Relaxed structures from a DFT study of Ir(CH3C(CH2)CH3)F5 adsorbed on Al/Ir-terminated IrAl(110)

They can include metastable forms and reference structures, such as a clean host or a free molecule. Learned potentials proposed many of the starting structures, and made any amorphous part.

A slab (Al56C4F5H8Ir57), relaxed in rev-vdW-DF2 with the first 56 atoms held:
130
Lattice="14.7277 0 0 -4.9092 12.1497 0 0 0 27.5" pbc="T T F"
Al 3.682 0 6
Al 11.046 0 6
Ir 1.227 0.868 6
Ir 8.591 0.868 6
Al 6.137 1.736 6
Al 13.5 1.736 6
Ir 3.682 2.603 6
Ir 11.046 2.603 6
Al 1.227 3.471 6
Al 8.591 3.471 6
Ir -1.227 4.339 6
Ir 6.137 4.339 6
Al 3.682 5.207 6
Al 11.046 5.207 6
Ir 1.227 6.075 6
Ir 8.591 6.075 6
Al -1.227 6.943 6
Al 6.137 6.943 6
Ir 3.682 7.811 6
Ir 11.046 7.811 6
Al 1.227 8.678 6
Al 8.591 8.678 6
Ir -1.227 9.546 6
Ir 6.137 9.546 6
Al -3.682 10.414 6
Al 3.682 10.414 6
Ir 1.227 11.282 6
Ir 8.591 11.282 6
Al 0 0 8.126
Al 7.364 0 8.126
Ir 4.909 0.868 8.126
Ir 12.273 0.868 8.126
Al 2.455 1.736 8.126
Al 9.819 1.736 8.126
Ir 0 2.603 8.126
Ir 7.364 2.603 8.126
Al 4.909 3.471 8.126
Al 12.273 3.471 8.126
Ir 2.455 4.339 8.126
Ir 9.819 4.339 8.126
Al 0 5.207 8.126
Al 7.364 5.207 8.126
Ir -2.455 6.075 8.126
Ir 4.909 6.075 8.126
Al 2.455 6.943 8.126
Al 9.819 6.943 8.126
Ir 0 7.811 8.126
Ir 7.364 7.811 8.126
Al -2.455 8.678 8.126
Al 4.909 8.678 8.126
Ir 2.455 9.546 8.126
Ir 9.819 9.546 8.126
Al 0 10.414 8.126
Al 7.364 10.414 8.126
Ir -2.455 11.282 8.126
Ir 4.909 11.282 8.126
Ir 1.229 0.866 10.195
Ir 8.596 0.863 10.195
Ir 3.68 2.604 10.194
Ir 11.048 2.603 10.195
Ir -1.224 4.334 10.19
Ir 6.132 4.335 10.196
Ir 1.225 6.075 10.191
Ir 8.588 6.074 10.205
Ir 3.682 7.811 10.192
Ir 11.032 7.83 10.217
Ir 6.14 9.545 10.191
Ir -1.228 9.552 10.207
Ir 1.232 11.284 10.196
Ir 8.598 11.27 10.195
Al 3.694 0.005 10.261
Al 11.046 0.001 10.264
Al 6.139 1.735 10.261
Al 13.498 1.736 10.264
Al 1.229 3.475 10.265
Al 8.585 3.467 10.258
Al 3.679 5.209 10.263
Al 11.035 5.219 10.26
Al 6.127 6.933 10.256
Al -1.235 6.957 10.262
Al 1.23 8.682 10.258
Al 8.595 8.662 10.279
Al -3.67 10.405 10.277
Al 3.684 10.411 10.265
Ir -2.448 6.066 12.238
Ir 4.926 0.881 12.271
Ir 12.277 0.853 12.267
Ir 0.005 2.611 12.27
Ir 7.36 2.59 12.268
Ir 2.459 4.349 12.271
Ir 9.804 4.327 12.253
Ir 4.898 6.065 12.271
Ir 0.013 7.823 12.257
Ir 7.327 7.787 12.252
Ir 2.458 9.543 12.268
Ir 9.841 9.518 12.287
Ir -2.426 11.302 12.265
Ir 4.904 11.278 12.27
Al 0.001 0.022 12.426
Al 9.816 1.729 12.505
Al 2.476 1.762 12.487
Al 4.915 3.475 12.526
Al 12.269 3.465 12.486
Al 0.007 5.218 12.493
Al 7.348 5.183 12.509
Al 2.457 6.947 12.519
Al 4.89 8.666 12.514
Al 0.022 10.422 12.497
Al 7.339 10.403 12.459
Al 2.454 12.143 12.522
Al 9.805 6.904 12.766
Al -2.417 8.664 12.766
F 9.886 7.02 14.54
F 9.545 9.924 14.482
F -2.532 8.621 14.58
H -2.627 11.322 14.738
H -4.121 11.901 15.55
C -3.103 11.532 15.724
Ir 10.481 8.661 15.801
H 2.406 0.187 16.183
H -1.021 9.782 16.16
F 8.754 8.376 16.579
C -3.069 10.322 16.617
F 11.336 7.374 16.967
C -1.69 9.871 17.027
C 10.528 9.992 17.406
H 9.63 10.614 17.366
H -1.715 8.915 17.56
H -1.266 10.642 17.694
H 10.652 9.389 18.309

A slab (Al56C4F5H8Ir57), relaxed in rev-vdW-DF2 with the first 56 atoms held:
130
Lattice="14.7277 0 0 -4.9092 12.1497 0 0 0 27.5" pbc="T T F"
Al 3.682 0 6
Al 11.046 0 6
Ir 1.227 0.868 6
Ir 8.591 0.868 6
Al 6.137 1.736 6
Al 13.5 1.736 6
Ir 3.682 2.603 6
Ir 11.046 2.603 6
Al 1.227 3.471 6
Al 8.591 3.471 6
Ir -1.227 4.339 6
Ir 6.137 4.339 6
Al 3.682 5.207 6
Al 11.046 5.207 6
Ir 1.227 6.075 6
Ir 8.591 6.075 6
Al -1.227 6.943 6
Al 6.137 6.943 6
Ir 3.682 7.811 6
Ir 11.046 7.811 6
Al 1.227 8.678 6
Al 8.591 8.678 6
Ir -1.227 9.546 6
Ir 6.137 9.546 6
Al -3.682 10.414 6
Al 3.682 10.414 6
Ir 1.227 11.282 6
Ir 8.591 11.282 6
Al 0 0 8.126
Al 7.364 0 8.126
Ir 4.909 0.868 8.126
Ir 12.273 0.868 8.126
Al 2.455 1.736 8.126
Al 9.819 1.736 8.126
Ir 0 2.603 8.126
Ir 7.364 2.603 8.126
Al 4.909 3.471 8.126
Al 12.273 3.471 8.126
Ir 2.455 4.339 8.126
Ir 9.819 4.339 8.126
Al 0 5.207 8.126
Al 7.364 5.207 8.126
Ir -2.455 6.075 8.126
Ir 4.909 6.075 8.126
Al 2.455 6.943 8.126
Al 9.819 6.943 8.126
Ir 0 7.811 8.126
Ir 7.364 7.811 8.126
Al -2.455 8.678 8.126
Al 4.909 8.678 8.126
Ir 2.455 9.546 8.126
Ir 9.819 9.546 8.126
Al 0 10.414 8.126
Al 7.364 10.414 8.126
Ir -2.455 11.282 8.126
Ir 4.909 11.282 8.126
Ir 1.226 0.866 10.208
Ir 8.581 0.873 10.196
Al 13.48 1.726 10.249
Ir 3.675 2.605 10.207
Ir 11.038 2.603 10.196
Ir -1.225 4.342 10.193
Ir 6.136 4.344 10.2
Ir 1.232 6.068 10.196
Ir 8.601 6.076 10.197
Ir 3.686 7.819 10.188
Ir 11.055 7.805 10.197
Ir -1.225 9.543 10.192
Ir 6.136 9.549 10.196
Ir 1.227 11.282 10.193
Ir 8.586 11.277 10.196
Al 3.677 0.007 10.266
Al 11.037 0.002 10.261
Al 6.127 1.751 10.265
Al 1.22 3.466 10.259
Al 8.586 3.474 10.268
Al 3.703 5.203 10.257
Al 11.054 5.204 10.27
Al -1.217 6.932 10.273
Al 6.155 6.951 10.251
Al 1.228 8.678 10.261
Al 8.594 8.675 10.263
Al -3.688 10.409 10.256
Al 3.682 10.42 10.266
Ir -0.054 2.599 12.22
Ir 2.465 4.334 12.23
Ir 4.944 6.115 12.238
Ir 4.904 0.894 12.256
Ir 12.248 0.854 12.269
Ir 7.34 2.626 12.275
Ir 9.818 4.34 12.271
Ir -2.425 6.055 12.28
Ir 0.013 7.798 12.267
Ir 7.375 7.818 12.272
Ir 9.817 9.529 12.267
Ir 2.454 9.559 12.268
Ir -2.469 11.263 12.253
Ir 4.908 11.295 12.27
Al 2.472 6.959 12.414
Al 7.361 0.015 12.495
Al 9.799 1.745 12.515
Al 12.256 3.464 12.509
Al 7.374 5.215 12.508
Al 9.831 6.933 12.511
Al -2.451 8.663 12.493
Al 4.923 8.704 12.507
Al -0.005 10.421 12.48
Al 7.361 10.409 12.524
Al 9.789 12.127 12.48
Al 2.442 1.701 12.682
Al 4.906 3.499 12.808
Al 0.023 5.201 12.813
F 2.139 1.862 14.436
F 4.438 3.794 14.527
F 0.65 4.982 14.483
H 2.315 6.475 15.184
Ir 2.402 3.795 15.368
H 4.04 5.887 15.522
C 2.971 5.795 15.737
F 0.806 3.282 16.267
F 3.486 2.688 16.472
H 0.467 5.92 16.724
C 2.538 5.32 16.999
C 1.182 5.699 17.524
H 4.509 4.634 17.607
C 3.542 4.911 18.039
H 1.31 6.604 18.142
H 0.764 4.911 18.164
H 3.175 4.076 18.649
H 3.688 5.777 18.709

A slab (Al56C4F5H8Ir57), relaxed in rev-vdW-DF2 with the first 56 atoms held:
130
Lattice="14.7277 0 0 -4.9092 12.1497 0 0 0 27.5" pbc="T T F"
Al 3.682 0 6
Al 11.046 0 6
Ir 1.227 0.868 6
Ir 8.591 0.868 6
Al 6.137 1.736 6
Al 13.5 1.736 6
Ir 3.682 2.603 6
Ir 11.046 2.603 6
Al 1.227 3.471 6
Al 8.591 3.471 6
Ir -1.227 4.339 6
Ir 6.137 4.339 6
Al 3.682 5.207 6
Al 11.046 5.207 6
Ir 1.227 6.075 6
Ir 8.591 6.075 6
Al -1.227 6.943 6
Al 6.137 6.943 6
Ir 3.682 7.811 6
Ir 11.046 7.811 6
Al 1.227 8.678 6
Al 8.591 8.678 6
Ir -1.227 9.546 6
Ir 6.137 9.546 6
Al -3.682 10.414 6
Al 3.682 10.414 6
Ir 1.227 11.282 6
Ir 8.591 11.282 6
Al 0 0 8.126
Al 7.364 0 8.126
Ir 4.909 0.868 8.126
Ir 12.273 0.868 8.126
Al 2.455 1.736 8.126
Al 9.819 1.736 8.126
Ir 0 2.603 8.126
Ir 7.364 2.603 8.126
Al 4.909 3.471 8.126
Al 12.273 3.471 8.126
Ir 2.455 4.339 8.126
Ir 9.819 4.339 8.126
Al 0 5.207 8.126
Al 7.364 5.207 8.126
Ir -2.455 6.075 8.126
Ir 4.909 6.075 8.126
Al 2.455 6.943 8.126
Al 9.819 6.943 8.126
Ir 0 7.811 8.126
Ir 7.364 7.811 8.126
Al -2.455 8.678 8.126
Al 4.909 8.678 8.126
Ir 2.455 9.546 8.126
Ir 9.819 9.546 8.126
Al 0 10.414 8.126
Al 7.364 10.414 8.126
Ir -2.455 11.282 8.126
Ir 4.909 11.282 8.126
Ir 1.231 0.873 10.195
Ir 8.598 0.863 10.197
Al 13.514 1.75 10.247
Ir 3.687 2.605 10.195
Ir 11.04 2.605 10.194
Ir -1.228 4.345 10.198
Ir 6.139 4.345 10.196
Ir 1.225 6.072 10.197
Ir 8.591 6.068 10.194
Ir 3.68 7.811 10.202
Ir 11.043 7.806 10.192
Al 1.215 8.667 10.25
Ir -1.23 9.546 10.193
Ir 6.137 9.552 10.209
Ir 1.221 11.281 10.187
Ir 8.591 11.282 10.208
Al 3.682 0.002 10.263
Al 11.052 0.005 10.258
Al 6.139 1.738 10.262
Al 1.232 3.474 10.262
Al 8.597 3.461 10.273
Al 3.684 5.21 10.268
Al 11.043 5.202 10.27
Al -1.231 6.944 10.265
Al 6.126 6.954 10.265
Al 8.585 8.683 10.266
Al -3.679 10.417 10.255
Al 3.68 10.393 10.256
Ir 12.291 0.92 12.219
Ir 2.407 9.525 12.238
Ir 4.91 11.272 12.231
Ir 4.902 0.871 12.268
Ir 0.016 2.621 12.269
Ir 7.371 2.591 12.268
Ir 2.454 4.336 12.27
Ir 9.821 4.313 12.28
Ir -2.456 6.081 12.271
Ir 4.899 6.096 12.275
Ir -0.008 7.806 12.271
Ir 7.344 7.819 12.256
Ir 9.84 9.554 12.253
Ir -2.449 11.284 12.265
Al 2.434 12.14 12.414
Al 0.024 0.02 12.481
Al 2.457 1.737 12.518
Al 4.913 3.479 12.499
Al 12.28 3.489 12.508
Al 0.002 5.215 12.523
Al 7.36 5.206 12.481
Al 2.447 6.931 12.509
Al 9.808 6.939 12.481
Al -2.447 8.682 12.512
Al -0.018 10.412 12.511
Al 7.401 10.413 12.677
Al 9.813 1.714 12.814
Al 4.887 8.686 12.797
F 7.352 10.764 14.43
F 9.817 1.053 14.484
F 4.764 9.221 14.518
H 7.862 0.001 15.183
Ir 5.438 11.142 15.358
H 2.907 10.318 15.455
C 3.359 11.282 15.71
F 11.351 0.326 16.272
F 6.127 9.751 16.457
H 9.002 1.488 16.787
C 3.941 11.479 16.986
H 3.905 9.371 17.514
C 8.957 0.714 17.561
C 3.964 10.358 17.986
H 9.834 0.812 18.213
H 8.056 0.884 18.177
H 4.863 10.395 18.614
H 3.088 10.489 18.644

A slab (Al56C4F5H8Ir57), relaxed in rev-vdW-DF2 with the first 56 atoms held:
130
Lattice="14.7277 0 0 -4.9092 12.1497 0 0 0 27.5" pbc="T T F"
Al 3.682 0 6
Al 11.046 0 6
Ir 1.227 0.868 6
Ir 8.591 0.868 6
Al 6.137 1.736 6
Al 13.5 1.736 6
Ir 3.682 2.603 6
Ir 11.046 2.603 6
Al 1.227 3.471 6
Al 8.591 3.471 6
Ir -1.227 4.339 6
Ir 6.137 4.339 6
Al 3.682 5.207 6
Al 11.046 5.207 6
Ir 1.227 6.075 6
Ir 8.591 6.075 6
Al -1.227 6.943 6
Al 6.137 6.943 6
Ir 3.682 7.811 6
Ir 11.046 7.811 6
Al 1.227 8.678 6
Al 8.591 8.678 6
Ir -1.227 9.546 6
Ir 6.137 9.546 6
Al -3.682 10.414 6
Al 3.682 10.414 6
Ir 1.227 11.282 6
Ir 8.591 11.282 6
Al 0 0 8.126
Al 7.364 0 8.126
Ir 4.909 0.868 8.126
Ir 12.273 0.868 8.126
Al 2.455 1.736 8.126
Al 9.819 1.736 8.126
Ir 0 2.603 8.126
Ir 7.364 2.603 8.126
Al 4.909 3.471 8.126
Al 12.273 3.471 8.126
Ir 2.455 4.339 8.126
Ir 9.819 4.339 8.126
Al 0 5.207 8.126
Al 7.364 5.207 8.126
Ir -2.455 6.075 8.126
Ir 4.909 6.075 8.126
Al 2.455 6.943 8.126
Al 9.819 6.943 8.126
Ir 0 7.811 8.126
Ir 7.364 7.811 8.126
Al -2.455 8.678 8.126
Al 4.909 8.678 8.126
Ir 2.455 9.546 8.126
Ir 9.819 9.546 8.126
Al 0 10.414 8.126
Al 7.364 10.414 8.126
Ir -2.455 11.282 8.126
Ir 4.909 11.282 8.126
Al 3.702 0.009 10.249
Ir 1.229 0.87 10.208
Ir 8.601 0.862 10.196
Ir 3.687 2.608 10.197
Ir 11.046 2.603 10.193
Ir -1.229 4.342 10.192
Ir 6.137 4.336 10.196
Ir 1.218 6.081 10.197
Ir 8.587 6.066 10.188
Ir 3.672 7.81 10.197
Ir 11.042 7.818 10.197
Ir -1.23 9.544 10.193
Ir 6.137 9.541 10.2
Ir 1.235 11.282 10.196
Ir 8.598 11.28 10.206
Al 6.145 1.734 10.261
Al 13.506 1.729 10.266
Al 1.233 3.476 10.256
Al 8.591 3.465 10.266
Al 3.679 5.21 10.263
Al 11.045 5.207 10.261
Al 6.118 6.935 10.251
Al -1.237 6.953 10.273
Al 1.219 8.681 10.27
Al 8.57 8.682 10.256
Al -3.675 10.42 10.258
Al 3.688 10.411 10.268
Al 6.146 12.134 10.265
Ir 7.33 7.771 12.239
Ir 9.808 9.552 12.229
Ir -2.401 11.287 12.22
Ir 12.278 0.841 12.256
Ir 4.934 0.881 12.269
Ir 0.015 2.622 12.253
Ir 7.365 2.59 12.27
Ir 9.82 4.326 12.268
Ir 2.456 4.356 12.267
Ir 4.899 6.068 12.272
Ir 12.26 6.087 12.267
Ir -0.029 7.83 12.28
Ir 2.455 9.545 12.271
Ir 4.935 11.259 12.276
Al 9.801 6.926 12.415
Al 9.821 1.72 12.495
Al 2.484 1.759 12.481
Al 4.912 3.476 12.524
Al 12.278 3.463 12.48
Al -0.003 5.222 12.493
Al 7.35 5.182 12.507
Al 2.442 6.952 12.511
Al 4.899 8.671 12.509
Al 0.017 10.421 12.509
Al 2.475 12.14 12.515
Al 0.013 0.035 12.683
Al -2.478 8.685 12.808
Al 7.368 10.386 12.814
F -4.6 12.024 14.438
F -3.108 8.902 14.477
F 7.847 10.09 14.531
H 9.924 7.408 15.181
Ir 9.885 10.091 15.373
H 8.228 8.024 15.598
C 9.307 8.099 15.765
F -3.241 10.615 16.257
F 8.797 11.188 16.484
H -2.879 7.92 16.639
C 9.805 8.562 17.007
C 11.177 8.159 17.47
H 7.874 9.274 17.711
H 11.059 7.258 18.097
H -3.09 8.94 18.087
C 8.86 8.988 18.094
H 9.268 9.823 18.678
H 8.74 8.129 18.778
